Relaxed point defects in Cu2LiSbS4 (I-42m)

Each is one defect in a periodic cell, named by the atoms that it adds and removes. Nearby atoms may have rearranged, and its site needn't be the most stable one. Unless it was free, the lattice is the bulk crystal's, which may come from another functional.

One S vacancy (Cu12Li6S23Sb6, charge -2), loosely relaxed in r2SCAN:
47
Lattice="2.7452 -8.2357 -5.3318 2.7452 8.2357 -5.3318 8.2357 -2.7452 5.3318" pbc="T T T"
S 6.605 -1.043 -9.095
Cu 5.47 -2.611 -7.884
S 6.885 -4.096 -6.833
S 9.594 -1.431 -6.802
S 4.065 4.092 -6.769
S 4.097 -1.382 -6.504
Sb 5.677 0.21 -5.506
Sb 5.512 -5.47 -5.382
Li 8.199 -2.72 -5.293
Li 2.758 2.73 -5.253
Li 2.703 -2.805 -5.222
Sb 10.964 -0.102 -5.172
Sb 5.381 5.469 -5.127
S 9.399 1.471 -4.011
S 6.976 3.895 -4.007
S 6.92 -6.806 -3.888
S 9.677 -4.076 -3.857
S 6.784 -1.321 -3.922
S 4.146 1.29 -3.908
S 4.175 -4.156 -3.798
S 12.624 -1.63 -3.795
Cu 5.789 -8.474 -3.011
Cu 2.484 -5.255 -2.962
Cu 5.437 -2.659 -2.655
Cu 2.78 -0.102 -2.699
Cu 8.191 0.015 -2.701
Cu 10.89 2.644 -2.713
Cu 5.503 2.697 -2.698
Cu 8.161 5.403 -2.741
Cu 8.314 -5.484 -2.629
Cu 11.097 -2.738 -2.523
S 6.948 -4.005 -1.537
S 9.636 -1.327 -1.466
S 1.442 1.409 -1.542
S 9.568 4.066 -1.452
S 9.56 -6.924 -1.371
S 4.034 -1.449 -1.355
S 6.857 1.367 -1.384
Li 5.582 -5.411 -0.243
Sb 8.289 -2.711 -0.007
Li 5.47 -0.05 -0.004
Sb 8.226 2.755 0.027
S 9.531 -4.137 1.494
S 6.87 -1.41 1.451
S 9.601 1.449 1.489
Cu 8.198 0.016 2.67
Li 8.262 -2.719 5.141

One interstitial S atom (Cu12Li6S25Sb6, charge -2), loosely relaxed in r2SCAN:
49
Lattice="2.7452 -8.2357 -5.3318 2.7452 8.2357 -5.3318 8.2357 -2.7452 5.3318" pbc="T T T"
Cu 5.454 -2.759 -7.93
S 7.295 -3.651 -6.807
S 6.893 1.447 -6.828
S 4.213 -1.296 -6.684
S 4.237 4.282 -6.678
S 8.419 -1.862 -6.579
Sb 5.4 -5.4 -5.696
Sb 10.866 -0.137 -5.37
Li 13.498 -2.626 -5.345
Sb 5.581 0.11 -5.286
Li 2.898 2.833 -5.3
Li 7.678 -3.381 -4.371
S 6.979 3.81 -4.229
S 6.719 -6.699 -4.063
S 3.805 6.919 -4.068
S 4.165 -4.091 -3.966
S 9.763 1.515 -3.908
S 9.829 -4.208 -3.758
S 12.436 -1.196 -3.825
S 4.209 1.47 -3.785
S 6.87 -1.191 -3.714
Cu 5.052 -7.932 -3.155
Cu 8.248 -5.633 -2.734
Cu 5.438 -2.691 -2.7
Cu 11.148 -2.678 -2.666
Cu 2.797 0.043 -2.67
Cu 8.417 0.159 -2.665
Cu 2.816 -5.309 -2.604
Cu 5.676 2.874 -2.601
S 7.036 -4 -1.651
S 9.771 -1.275 -1.483
S 1.226 1.198 -1.459
S 9.639 4.13 -1.477
S 9.584 -6.935 -1.422
S 4.152 -1.324 -1.397
S 6.959 1.429 -1.365
Li 5.796 -5.547 -0.253
Sb 8.422 -2.71 -0.123
Li 10.981 -5.541 -0.049
Li 5.507 0.085 0.045
Sb 8.378 2.745 0.03
Sb 2.844 -2.612 0.193
S 6.975 -1.474 1.294
S 9.72 -4.074 1.372
S 9.647 1.312 1.515
Cu 5.684 -3.145 2.269
S 4.157 -1.486 2.509
Cu 8.408 -5.401 2.681
Cu 8.205 -0.07 2.668

One interstitial S atom (Cu12Li6S25Sb6, charge -1, atomic moments summing to 0.8 μB), loosely relaxed in r2SCAN:
49
Lattice="2.7452 -8.2357 -5.3318 2.7452 8.2357 -5.3318 8.2357 -2.7452 5.3318" pbc="T T T"
Cu 5.485 -2.708 -7.96
S 7.327 -3.632 -6.846
S 6.886 1.415 -6.821
S 4.195 -1.301 -6.696
S 4.21 4.26 -6.723
S 8.643 -2.031 -6.577
Sb 5.399 -5.391 -5.649
Sb 10.847 -0.12 -5.362
Li 13.514 -2.613 -5.334
Sb 5.548 0.101 -5.294
Li 2.855 2.841 -5.311
Li 7.616 -3.429 -4.356
S 6.965 3.857 -4.192
S 3.87 6.897 -4.083
S 6.728 -6.699 -4.023
S 4.162 -4.096 -3.937
S 9.743 1.518 -3.894
S 6.871 -1.197 -3.766
S 12.407 -1.212 -3.827
S 4.182 1.471 -3.808
S 9.792 -4.202 -3.749
Cu 5.175 -8.052 -3.039
Cu 8.244 -5.632 -2.691
Cu 5.449 -2.673 -2.699
Cu 11.109 -2.676 -2.672
Cu 2.788 0.063 -2.655
Cu 8.375 0.153 -2.674
Cu 2.807 -5.348 -2.618
Cu 5.635 2.845 -2.636
S 7.022 -3.992 -1.63
S 9.738 -1.274 -1.491
S 9.624 4.148 -1.462
S 9.587 -6.931 -1.392
S 4.158 -1.313 -1.406
S 1.242 1.227 -1.436
S 6.938 1.435 -1.379
Li 5.77 -5.552 -0.243
Sb 8.423 -2.711 -0.119
Li 10.988 -5.538 -0.027
Sb 8.334 2.759 0.036
Sb 2.83 -2.648 0.095
Li 5.513 0.098 0.055
S 7.013 -1.425 1.302
S 9.718 -4.059 1.382
S 9.642 1.349 1.509
Cu 5.735 -3.123 2.224
S 4.176 -1.427 2.425
Cu 8.383 -5.373 2.668
Cu 8.227 -0.032 2.693

One interstitial Sb atom (Cu12Li6S24Sb7, charge +3), loosely relaxed in r2SCAN:
49
Lattice="2.7452 -8.2357 -5.3318 2.7452 8.2357 -5.3318 8.2357 -2.7452 5.3318" pbc="T T T"
Cu 5.528 -2.736 -7.927
S 3.912 4.193 -6.907
S 4.194 -1.296 -6.818
S 6.842 -4.173 -6.723
S 6.621 1.669 -6.644
S 9.153 -1.026 -6.284
Sb 5.388 -5.484 -5.385
Sb 5.438 0.061 -5.289
Li 2.915 -8.191 -5.129
Li 8.06 -2.909 -5.106
S 6.825 -6.784 -3.916
S 4.089 -4.087 -3.947
S 9.675 -4.136 -3.862
S 12.341 -1.352 -3.911
S 6.802 -1.28 -3.843
S 4.098 1.403 -3.845
S 9.637 1.433 -3.82
S 6.823 4.123 -3.78
S 4.343 6.764 -3.736
Cu 2.583 -5.324 -2.76
Cu 8.275 -5.49 -2.691
Cu 5.5 -2.758 -2.719
Cu 11.034 -2.738 -2.697
Cu 2.763 -0.047 -2.691
Cu 8.262 0.004 -2.683
Cu 5.479 2.703 -2.588
Cu 5.27 -7.746 -2.521
S 9.579 -6.988 -1.608
S 6.904 -4.105 -1.512
S 4.118 -1.436 -1.475
S 9.674 -1.352 -1.526
S 6.987 1.441 -1.486
S 1.376 1.291 -1.443
S 9.701 4.207 -1.218
Li 11.012 -5.534 -0.192
Sb 2.688 -2.877 -0.209
Sb 8.424 -2.832 -0.18
Li 5.616 0.052 -0.157
Li 5.566 -5.447 0.013
Li 10.965 -0.007 0.015
Sb 8.322 -8.095 0.099
Sb 8.278 2.745 0.055
S 9.693 -4.164 1.338
S 7.09 -1.485 1.298
S 9.664 1.409 1.478
Sb 4.267 -1.385 2.059
Cu 6.136 -3.363 2.203
Cu 8.136 -5.265 2.614
Cu 8.356 -0.05 2.628

One interstitial Sb atom (Cu12Li6S24Sb7, charge +1), loosely relaxed in r2SCAN:
49
Lattice="2.7452 -8.2357 -5.3318 2.7452 8.2357 -5.3318 8.2357 -2.7452 5.3318" pbc="T T T"
Li 5.483 0.121 -10.502
Cu 8.085 -0.005 -7.969
Cu 5.388 2.783 -7.957
Cu 5.393 -2.874 -7.897
S 6.884 -4.174 -6.67
S 4.175 -1.394 -6.698
S 9.491 -1.334 -6.728
S 6.78 1.406 -6.736
S 3.997 4.147 -6.736
Sb 5.464 -5.495 -5.29
Li 2.793 -2.804 -5.333
Sb 5.531 -0.017 -5.266
Li 8.161 2.765 -5.278
Sb 5.378 5.523 -5.322
Li 8.286 -2.851 -5.214
Sb 10.843 -0.045 -5.22
Li 2.727 2.631 -5.231
S 6.779 -6.909 -3.894
S 4.099 -4.168 -3.852
S 9.841 -4.208 -3.937
S 6.774 4.216 -3.905
S 6.901 -1.361 -3.818
S 12.246 -1.348 -3.8
S 4.235 1.381 -3.805
S 9.597 1.425 -3.829
S 3.992 6.785 -3.812
Cu 5.519 -2.774 -2.708
Cu 2.782 0.022 -2.716
Cu 8.138 -5.481 -2.588
Cu 11.021 -2.856 -2.581
Cu 8.271 -0.022 -2.589
Cu 5.575 2.786 -2.559
S 4.005 -1.512 -1.546
S 7.273 1.691 -1.49
S 6.809 -4.139 -1.433
S 9.626 -1.448 -1.426
S 9.536 -6.968 -1.281
S 1.462 1.201 -1.277
Sb 9.26 3.081 -0.475
Li 5.309 0.017 -0.38
Sb 8.249 -2.812 -0.06
S 6.836 -1.281 1.16
Sb 7.183 1.495 1.197
S 9.69 -4.101 1.357
S 9.607 1.064 1.718
Cu 5.282 -2.436 2.444
Cu 8.237 -5.314 2.702
Cu 8.189 -0.299 2.977
S 7.096 -3.426 3.398

S in place of one Li atom (Cu12Li5S25Sb6, charge +1), loosely relaxed in r2SCAN:
48
Lattice="2.7452 -8.2357 -5.3318 2.7452 8.2357 -5.3318 8.2357 -2.7452 5.3318" pbc="T T T"
Cu 5.368 -2.792 -7.853
S 6.911 -4.115 -6.788
S 9.603 -1.354 -6.793
S 4.07 -1.298 -6.77
S 6.762 1.394 -6.838
S 4.123 4.109 -6.825
Sb 5.505 -5.437 -5.352
Li 8.24 -2.717 -5.307
Sb 5.481 0.021 -5.34
Sb 10.895 0.086 -5.326
S 3.27 7.776 -5.022
S 12.242 -1.307 -4.003
S 6.821 -6.835 -3.918
S 4.134 -4.108 -3.91
S 9.61 -4.115 -3.88
S 6.841 -1.326 -3.903
S 4.15 1.375 -3.896
S 9.509 1.443 -3.907
S 7 3.999 -3.892
S 4.207 6.701 -3.682
Cu 2.66 -5.483 -2.803
Cu 8.195 -5.479 -2.681
Cu 5.484 -2.708 -2.694
Cu 10.962 -2.673 -2.714
Cu 2.74 0.026 -2.692
Cu 8.208 0.024 -2.657
Cu 5.548 2.732 -2.668
Cu 10.945 2.75 -2.69
Cu 5.504 -8.157 -2.587
Cu 8.232 5.457 -2.616
S 1.455 1.504 -1.551
S 6.877 -4.058 -1.481
S 4.078 -1.395 -1.451
S 9.559 4.045 -1.452
S 9.547 -6.844 -1.439
S 9.58 -1.358 -1.444
S 6.838 1.349 -1.398
Li 5.517 -5.511 -0.14
Li 10.95 -5.473 0.008
Sb 2.888 -2.933 -0.047
Sb 8.228 -2.724 -0.011
Li 5.461 -0.04 0.029
Li 10.982 -0.002 -0.008
Sb 8.172 2.735 0.019
S 9.575 -4.083 1.443
S 9.582 1.4 1.434
S 6.869 -1.394 1.456
Cu 8.197 0.031 2.677

S in place of one Li atom (Cu12Li5S25Sb6, charge -1), loosely relaxed in r2SCAN:
48
Lattice="2.7452 -8.2357 -5.3318 2.7452 8.2357 -5.3318 8.2357 -2.7452 5.3318" pbc="T T T"
S 5.367 -0.832 -9.945
S 6.872 -1.591 -8.876
Cu 8.189 0.048 -7.947
Cu 5.373 -2.949 -7.666
S 4.039 4.135 -6.942
S 9.583 -1.363 -6.809
S 6.75 1.398 -6.82
S 4.085 -1.333 -6.68
S 6.954 -4.201 -6.642
Sb 5.482 5.39 -5.413
Sb 5.469 -5.55 -5.343
Sb 5.489 0.032 -5.292
Sb 10.865 0.066 -5.339
Li 2.802 2.788 -5.309
Li 8.3 -2.733 -5.249
S 12.252 -1.367 -4.039
S 9.456 1.493 -4.007
S 6.909 4.06 -3.987
S 6.823 -6.886 -3.882
S 4.145 -4.149 -3.909
S 9.72 -4.127 -3.881
S 6.894 -1.282 -3.864
S 4.196 1.424 -3.834
Cu 2.632 -5.51 -2.818
Cu 8.272 -5.514 -2.754
Cu 5.512 -2.73 -2.732
Cu 2.758 0.055 -2.67
Cu 10.979 -2.674 -2.635
Cu 8.238 0.14 -2.612
Cu 5.648 2.742 -2.594
S 9.478 4.152 -1.836
S 9.56 -6.897 -1.456
S 6.957 -4.057 -1.55
S 4.102 -1.415 -1.495
S 9.631 -1.29 -1.446
S 1.372 1.346 -1.412
S 6.998 1.491 -1.259
Li 5.476 -5.42 -0.203
Sb 8.256 -2.673 -0.06
Li 5.487 0.05 -0.072
Li 10.941 -5.532 0.008
Sb 8.547 2.932 0.026
S 9.621 -4.027 1.374
S 6.877 -1.306 1.361
S 9.636 1.323 1.526
Cu 8.194 -5.462 2.464
Cu 5.398 -2.631 2.453
Cu 8.244 -0.048 2.709

S in place of one Li atom (Cu12Li5S25Sb6, charge -3), loosely relaxed in r2SCAN:
48
Lattice="2.7452 -8.2357 -5.3318 2.7452 8.2357 -5.3318 8.2357 -2.7452 5.3318" pbc="T T T"
S 6.871 -1.32 -9.051
Cu 5.557 -2.795 -7.872
Cu 8.276 0.024 -7.875
S 4.048 4.041 -6.781
S 9.592 -1.451 -6.682
S 4.232 -1.3 -6.707
S 6.874 1.381 -6.682
S 7.053 -3.896 -6.516
Sb 5.523 -5.497 -5.452
Li 2.962 -2.918 -5.459
Sb 5.264 5.617 -5.362
Sb 11.044 -0.151 -5.271
Li 8.202 2.78 -5.265
Sb 5.5 0.063 -5.189
Li 2.681 2.753 -5.181
Li 8.343 -2.693 -4.978
S 6.678 4.24 -4.023
S 9.592 1.201 -3.942
S 6.846 -6.819 -3.819
S 4.226 -4.141 -3.841
S 12.355 -1.43 -3.765
S 9.667 -4.194 -3.654
S 6.84 -1.262 -3.681
S 4.17 1.474 -3.716
Cu 2.731 0.01 -2.791
Cu 2.784 -5.506 -2.662
Cu 8.209 -5.543 -2.545
Cu 5.502 -2.743 -2.542
Cu 10.952 -2.707 -2.463
Cu 5.526 2.921 -2.494
Cu 8.271 0.048 -2.423
S 1.003 0.947 -1.616
S 9.583 -6.971 -1.363
S 4.014 -1.372 -1.434
S 6.87 -4.12 -1.343
S 7.011 1.609 -1.32
S 9.535 -1.427 -1.22
Li 5.358 0.286 -0.208
Sb 8.503 2.958 0.133
Sb 8.139 -2.816 0.255
S 9.88 -4.276 1.214
S 6.659 -1.066 1.179
S 9.587 1.323 1.667
Cu 8.525 -5.771 2.264
Cu 5.256 -2.431 2.332
S 6.884 -4.017 2.596
Cu 8.098 -0.12 2.663
S 8.062 -3.41 4.191

S in place of one Li atom (Cu12Li5S25Sb6, charge -2, atomic moments summing to 0.8 μB), loosely relaxed in r2SCAN:
48
Lattice="2.7452 -8.2357 -5.3318 2.7452 8.2357 -5.3318 8.2357 -2.7452 5.3318" pbc="T T T"
Cu 5.57 -2.797 -7.866
Cu 8.24 -0.007 -7.927
S 9.577 -1.437 -6.675
S 4.237 -1.311 -6.714
S 6.852 1.354 -6.69
S 4.065 4.094 -6.743
S 7.047 -3.913 -6.506
Li 2.965 -2.923 -5.474
Sb 5.508 -5.47 -5.413
Sb 11.044 -0.147 -5.267
Li 8.214 2.74 -5.285
Sb 5.328 5.588 -5.321
Sb 5.496 0.045 -5.183
Li 2.695 2.752 -5.174
Li 8.341 -2.709 -4.971
S 6.696 4.174 -3.987
S 9.617 1.214 -3.915
S 6.825 -6.805 -3.803
S 4.209 -4.107 -3.82
S 12.364 -1.407 -3.76
S 4.089 6.896 -3.787
S 9.677 -4.203 -3.655
S 6.854 -1.26 -3.684
S 4.163 1.457 -3.708
Cu 2.73 -0.05 -2.798
Cu 2.783 -5.481 -2.637
Cu 8.219 -5.549 -2.545
Cu 5.515 -2.733 -2.538
Cu 10.98 -2.718 -2.49
Cu 5.512 2.881 -2.464
Cu 8.27 0.057 -2.425
S 1.001 0.931 -1.638
S 9.591 -6.981 -1.373
S 6.877 -4.123 -1.353
S 4.03 -1.372 -1.412
S 9.561 -1.419 -1.257
S 7.009 1.585 -1.295
Li 5.352 0.29 -0.164
Sb 8.496 2.946 0.136
Sb 8.16 -2.784 0.19
S 9.866 -4.259 1.193
S 6.672 -1.087 1.214
S 9.604 1.329 1.661
Cu 8.52 -5.703 2.306
Cu 5.23 -2.414 2.322
S 6.892 -4.012 2.535
Cu 8.131 -0.113 2.641
S 7.919 -3.287 4.157

Li in place of one S atom (Cu12Li7S23Sb6, charge +1), loosely relaxed in r2SCAN:
48
Lattice="2.7452 -8.2357 -5.3318 2.7452 8.2357 -5.3318 8.2357 -2.7452 5.3318" pbc="T T T"
Cu 5.431 -2.748 -7.95
S 6.803 -4.199 -6.801
S 9.553 -1.456 -6.706
S 4.165 -1.353 -6.671
S 4.026 4.076 -6.707
Sb 5.692 0.18 -5.518
Sb 5.422 -5.555 -5.438
Sb 10.955 -0.03 -5.353
Li 8.119 -2.827 -5.251
Li 2.778 -2.731 -5.283
Sb 5.446 5.473 -5.347
Li 2.706 2.67 -5.224
S 4.118 1.236 -3.965
S 9.618 -4.124 -3.866
S 6.758 -1.382 -3.947
S 12.291 -1.423 -3.912
S 9.55 1.229 -3.876
S 6.709 4.066 -3.877
S 4.065 6.815 -3.89
S 6.8 -6.805 -3.813
S 4.166 -4.224 -3.786
Cu 5.834 -8.607 -3.016
Cu 2.358 -5.169 -3.003
Cu 2.741 -0.099 -2.746
Cu 8.108 -0.091 -2.666
Cu 5.397 2.611 -2.689
Cu 10.907 2.64 -2.655
Cu 8.117 5.448 -2.679
Cu 8.274 -5.456 -2.591
Cu 11.017 -2.79 -2.585
Cu 5.493 -2.72 -2.626
Li 5.202 -5.809 -2.123
S 4.063 -1.42 -1.458
S 9.606 -1.379 -1.462
S 1.349 1.291 -1.524
S 9.494 4.025 -1.469
S 9.591 -6.913 -1.434
S 6.883 -4.08 -1.363
S 6.808 1.327 -1.447
Li 10.925 5.431 -0.062
Sb 8.3 -2.682 0.026
Li 5.445 -0.032 0.02
Sb 8.151 2.685 0.022
Li 6.144 -4.831 0.847
S 9.502 -4.179 1.464
S 6.816 -1.441 1.454
S 9.553 1.379 1.459
Cu 8.201 -0.043 2.647

Li in place of one S atom (Cu12Li7S23Sb6, charge -1), loosely relaxed in r2SCAN:
48
Lattice="2.7452 -8.2357 -5.3318 2.7452 8.2357 -5.3318 8.2357 -2.7452 5.3318" pbc="T T T"
S 6.565 -0.886 -8.911
Cu 5.456 -2.567 -7.828
S 6.894 -4.066 -6.877
S 9.641 -1.492 -6.772
S 4.03 4.16 -6.608
S 4.038 -1.39 -6.458
Sb 5.635 0.174 -5.459
Sb 5.547 -5.473 -5.427
Li 8.188 -2.738 -5.274
Sb 10.969 -0.069 -5.255
Li 2.734 2.725 -5.17
Li 2.731 -2.84 -5.118
Sb 5.467 5.521 -5.061
S 7.002 3.882 -3.977
S 6.942 -6.819 -3.886
S 9.67 -4.077 -3.859
S 6.767 -1.36 -3.905
S 4.149 1.288 -3.868
S 9.47 1.357 -3.932
S 12.464 -1.517 -3.798
S 4.163 -4.31 -3.675
Cu 5.91 -8.548 -3.004
Cu 2.189 -5.045 -2.987
Li 3.939 -6.834 -2.943
Cu 5.429 -2.731 -2.66
Cu 2.789 -0.118 -2.678
Cu 8.159 -0.038 -2.657
Cu 10.912 2.626 -2.673
Cu 5.515 2.709 -2.684
Cu 8.218 5.379 -2.74
Cu 8.34 -5.494 -2.626
Cu 11.043 -2.766 -2.494
S 6.974 -4.028 -1.518
S 1.442 1.374 -1.513
S 9.606 -6.916 -1.374
S 4.079 -1.463 -1.372
S 9.628 -1.329 -1.402
S 6.867 1.376 -1.379
S 9.59 4.059 -1.419
Li 5.763 -5.357 -0.055
Sb 8.299 -2.731 0.021
Li 5.502 -0.064 -0.018
Sb 8.234 2.748 0.048
S 9.531 -4.151 1.53
S 6.889 -1.408 1.456
S 9.608 1.479 1.537
Cu 8.24 0.006 2.672
Li 8.231 -2.727 5.212

Li in place of one Sb atom (Cu12Li7S24Sb5, charge -4), relaxed in r2SCAN:
48
Lattice="2.7452 -8.2357 -5.3318 2.7452 8.2357 -5.3318 8.2357 -2.7452 5.3318" pbc="T T T"
Li 5.473 -0.01 -10.527
Cu 8.171 0.064 -7.962
Cu 5.405 -2.712 -7.923
Cu 5.573 2.683 -7.926
S 6.849 -4.14 -6.794
S 9.632 -1.322 -6.824
S 4.161 4.131 -6.777
S 4.118 -1.361 -6.724
S 6.888 1.375 -6.71
Li 2.807 -2.642 -5.356
Sb 5.48 -5.435 -5.339
Li 8.16 -2.659 -5.332
Li 5.487 0.012 -5.325
Li 2.82 2.669 -5.312
Li 8.166 2.653 -5.302
S 6.872 -6.854 -3.98
S 6.837 -1.394 -3.966
S 4.096 1.354 -3.961
S 4.117 -4.113 -3.895
S 9.588 -4.071 -3.937
S 9.639 1.331 -3.851
S 6.835 4.128 -3.864
S 12.341 -1.333 -3.793
S 4.129 6.834 -3.793
Cu 5.416 2.663 -2.751
Cu 8.219 -5.465 -2.702
Cu 5.591 -2.753 -2.722
Cu 8.16 -0.104 -2.743
Cu 2.793 0.066 -2.701
Cu 8.238 5.492 -2.66
Cu 11.056 -2.796 -2.621
Cu 10.981 2.74 -2.625
S 6.883 1.373 -1.578
S 4.118 -1.417 -1.536
S 9.613 -1.406 -1.454
S 9.617 -6.819 -1.445
S 6.84 -4.166 -1.375
S 1.349 1.368 -1.367
S 9.585 4.097 -1.367
Li 5.496 -0.003 -0.132
Sb 8.26 -8.238 0.003
Sb 8.263 -2.759 -0.034
Sb 2.756 -2.707 0.008
Sb 8.167 2.692 0.023
S 6.871 -1.375 1.407
S 9.629 1.355 1.403
S 9.567 -4.078 1.497
Cu 8.245 0.01 2.668

Li in place of one Sb atom (Cu12Li7S24Sb5, charge -3, atomic moments summing to 0.9 μB), relaxed in r2SCAN:
48
Lattice="2.7452 -8.2357 -5.3318 2.7452 8.2357 -5.3318 8.2357 -2.7452 5.3318" pbc="T T T"
Li 5.48 -0.006 -10.533
Cu 8.179 0.08 -7.971
Cu 5.396 -2.712 -7.95
Cu 5.591 2.696 -7.939
S 6.837 -4.12 -6.799
S 9.622 -1.315 -6.815
S 4.164 4.118 -6.785
S 4.106 -1.373 -6.738
S 6.89 1.379 -6.717
Li 2.799 -2.65 -5.354
Li 5.492 0.006 -5.403
Sb 5.482 -5.454 -5.345
Li 8.147 -2.637 -5.333
Li 2.841 2.653 -5.323
Li 8.161 2.656 -5.296
S 6.88 -6.855 -3.984
S 4.137 -4.115 -3.912
S 9.581 -4.078 -3.938
S 6.808 -1.361 -3.933
S 4.13 1.328 -3.937
S 9.638 1.326 -3.853
S 6.826 4.129 -3.859
S 12.344 -1.326 -3.801
S 4.139 6.84 -3.799
Cu 8.217 -5.464 -2.695
Cu 5.602 -2.746 -2.704
Cu 8.16 -0.121 -2.715
Cu 2.809 0.079 -2.675
Cu 5.394 2.658 -2.711
Cu 8.228 5.497 -2.654
Cu 11.048 -2.798 -2.628
Cu 10.988 2.733 -2.629
S 6.904 1.391 -1.554
S 4.105 -1.439 -1.521
S 9.618 -1.415 -1.451
S 9.603 -6.827 -1.437
S 6.837 -4.17 -1.374
S 1.345 1.37 -1.384
S 9.597 4.109 -1.385
Li 5.499 -0.01 -0.134
Sb 8.254 -8.239 0.008
Sb 8.253 -2.766 -0.018
Sb 2.743 -2.729 0.015
Sb 8.195 2.722 0.016
S 6.869 -1.377 1.41
S 9.618 1.349 1.392
S 9.57 -4.075 1.495
Cu 8.23 0.018 2.673

Cu in place of one S atom (Cu13Li6S23Sb6, charge +1), loosely relaxed in r2SCAN:
48
Lattice="2.7452 -8.2357 -5.3318 2.7452 8.2357 -5.3318 8.2357 -2.7452 5.3318" pbc="T T T"
Cu 5.471 -2.687 -7.977
S 6.839 -4.162 -6.878
S 9.567 -1.398 -6.699
S 4.189 -1.34 -6.656
S 4.038 4.102 -6.67
Sb 5.428 -5.533 -5.569
Sb 5.744 0.198 -5.522
Li 8.135 -2.798 -5.277
Li 2.75 -2.672 -5.314
Sb 10.957 -0.008 -5.31
Sb 5.458 5.502 -5.321
Li 2.72 2.683 -5.187
S 6.891 -6.824 -3.958
S 4.154 1.235 -3.958
S 9.606 -4.093 -3.855
S 6.769 -1.394 -3.931
S 12.293 -1.407 -3.869
S 4.107 6.895 -3.88
S 4.124 -4.217 -3.825
S 9.582 1.232 -3.79
S 6.744 4.152 -3.82
Cu 5.86 -8.496 -2.99
Cu 2.391 -5.188 -2.924
Cu 2.757 -0.093 -2.763
Cu 5.686 -5.394 -2.728
Cu 5.448 2.634 -2.728
Cu 8.28 -5.442 -2.567
Cu 11.013 -2.786 -2.553
Cu 5.47 -2.72 -2.634
Cu 8.125 -0.125 -2.629
Cu 10.892 2.683 -2.594
Cu 8.176 5.488 -2.632
S 1.335 1.289 -1.587
S 4.066 -1.412 -1.457
S 6.851 1.364 -1.468
S 9.595 -6.896 -1.414
S 9.611 -1.39 -1.396
S 9.527 4.085 -1.404
S 6.862 -4.075 -1.315
Li 5.545 -0.079 -0.077
Sb 8.161 2.724 0.03
Li 10.945 5.494 -0.02
Sb 8.303 -2.701 0.096
Li 5.819 -5.163 0.521
S 9.521 -4.197 1.508
S 6.828 -1.402 1.469
S 9.563 1.426 1.467
Cu 8.205 0.005 2.637

Cu in place of one S atom (Cu13Li6S23Sb6, charge -1), loosely relaxed in r2SCAN:
48
Lattice="2.7452 -8.2357 -5.3318 2.7452 8.2357 -5.3318 8.2357 -2.7452 5.3318" pbc="T T T"
S 6.642 -1.079 -9.021
Cu 5.45 -2.642 -7.829
Cu 6.207 0.734 -7.788
S 6.895 -4.096 -6.802
S 9.586 -1.42 -6.803
S 4.075 4.107 -6.764
S 4.049 -1.441 -6.444
Sb 5.527 -5.481 -5.384
Sb 5.595 0.114 -5.384
Li 8.233 -2.732 -5.288
Li 2.657 -2.838 -5.15
Sb 10.931 -0.062 -5.209
Li 2.76 2.756 -5.236
Sb 5.453 5.46 -5.198
S 9.435 1.489 -4.013
S 6.983 3.934 -4.019
S 6.963 -6.774 -3.881
S 6.867 -1.311 -3.888
S 4.158 1.335 -3.865
S 4.241 -4.142 -3.781
S 9.707 -4.049 -3.842
S 12.607 -1.586 -3.71
Cu 5.816 -8.4 -2.982
Cu 2.55 -5.2 -2.932
Cu 5.522 -2.658 -2.659
Cu 2.793 -0.07 -2.67
Cu 8.246 0.057 -2.661
Cu 5.535 2.743 -2.68
Cu 10.897 2.676 -2.69
Cu 8.176 5.421 -2.725
Cu 8.345 -5.44 -2.625
Cu 11.08 -2.746 -2.456
S 6.97 -4.008 -1.495
S 1.431 1.402 -1.508
S 9.555 -6.905 -1.366
S 4.091 -1.443 -1.39
S 9.635 -1.319 -1.42
S 6.883 1.402 -1.374
S 9.579 4.093 -1.436
Li 5.548 -5.441 -0.27
Sb 8.29 -2.696 0.033
Li 5.505 -0.033 -0.01
Sb 8.251 2.77 0.043
S 9.539 -4.102 1.525
S 6.871 -1.387 1.467
S 9.609 1.454 1.51
Cu 8.204 0.024 2.691
Li 8.256 -2.718 5.21

Cu in place of one S atom (Cu13Li6S23Sb6, charge -3), loosely relaxed in r2SCAN:
48
Lattice="2.7452 -8.2357 -5.3318 2.7452 8.2357 -5.3318 8.2357 -2.7452 5.3318" pbc="T T T"
S 6.793 -0.799 -8.773
S 4.592 1.299 -8.825
Cu 6.844 1.346 -7.927
Cu 5.583 -2.483 -7.734
S 6.855 -4.096 -6.73
S 9.594 -1.359 -6.644
S 4.108 4.114 -6.62
S 4.177 -1.248 -6.45
Li 2.827 -8.141 -5.305
Sb 5.45 -5.532 -5.309
Li 8.206 -2.758 -5.165
Sb 11.094 -0.062 -5.171
Sb 5.791 0.127 -5.246
Li 8.281 2.733 -5.198
Li 2.766 2.717 -5.117
Sb 5.43 5.593 -5.139
S 7.236 -7.079 -4.463
S 3.863 -3.821 -4.396
S 6.925 4.122 -3.866
S 4.232 1.304 -3.776
S 9.588 1.344 -3.834
S 9.635 -4.066 -3.649
S 6.772 -1.522 -3.648
Cu 6.175 -8.377 -3.039
Cu 2.569 -4.871 -2.989
Cu 7.987 -5.668 -2.834
Cu 5.234 -3.094 -2.728
Cu 2.783 -0.086 -2.653
Cu 8.276 -0.148 -2.589
Cu 10.949 2.734 -2.551
Cu 5.532 2.778 -2.587
Cu 11.137 -2.61 -2.419
S 5.711 -5.31 -2.124
S 9.411 -6.864 -1.519
S 4.088 -1.589 -1.493
S 1.39 1.389 -1.542
S 7.056 1.473 -1.489
S 9.606 4.184 -1.316
S 9.615 -1.401 -1.212
Li 5.789 -0.289 -0.43
Li 10.602 -5.245 -0.26
Sb 8.031 -2.933 -0.089
Sb 8.237 2.827 0.133
S 6.935 -1.336 1.415
S 9.505 -4.084 1.501
S 9.687 1.59 1.591
Cu 5.509 -2.656 2.698
Cu 8.247 0.112 2.676
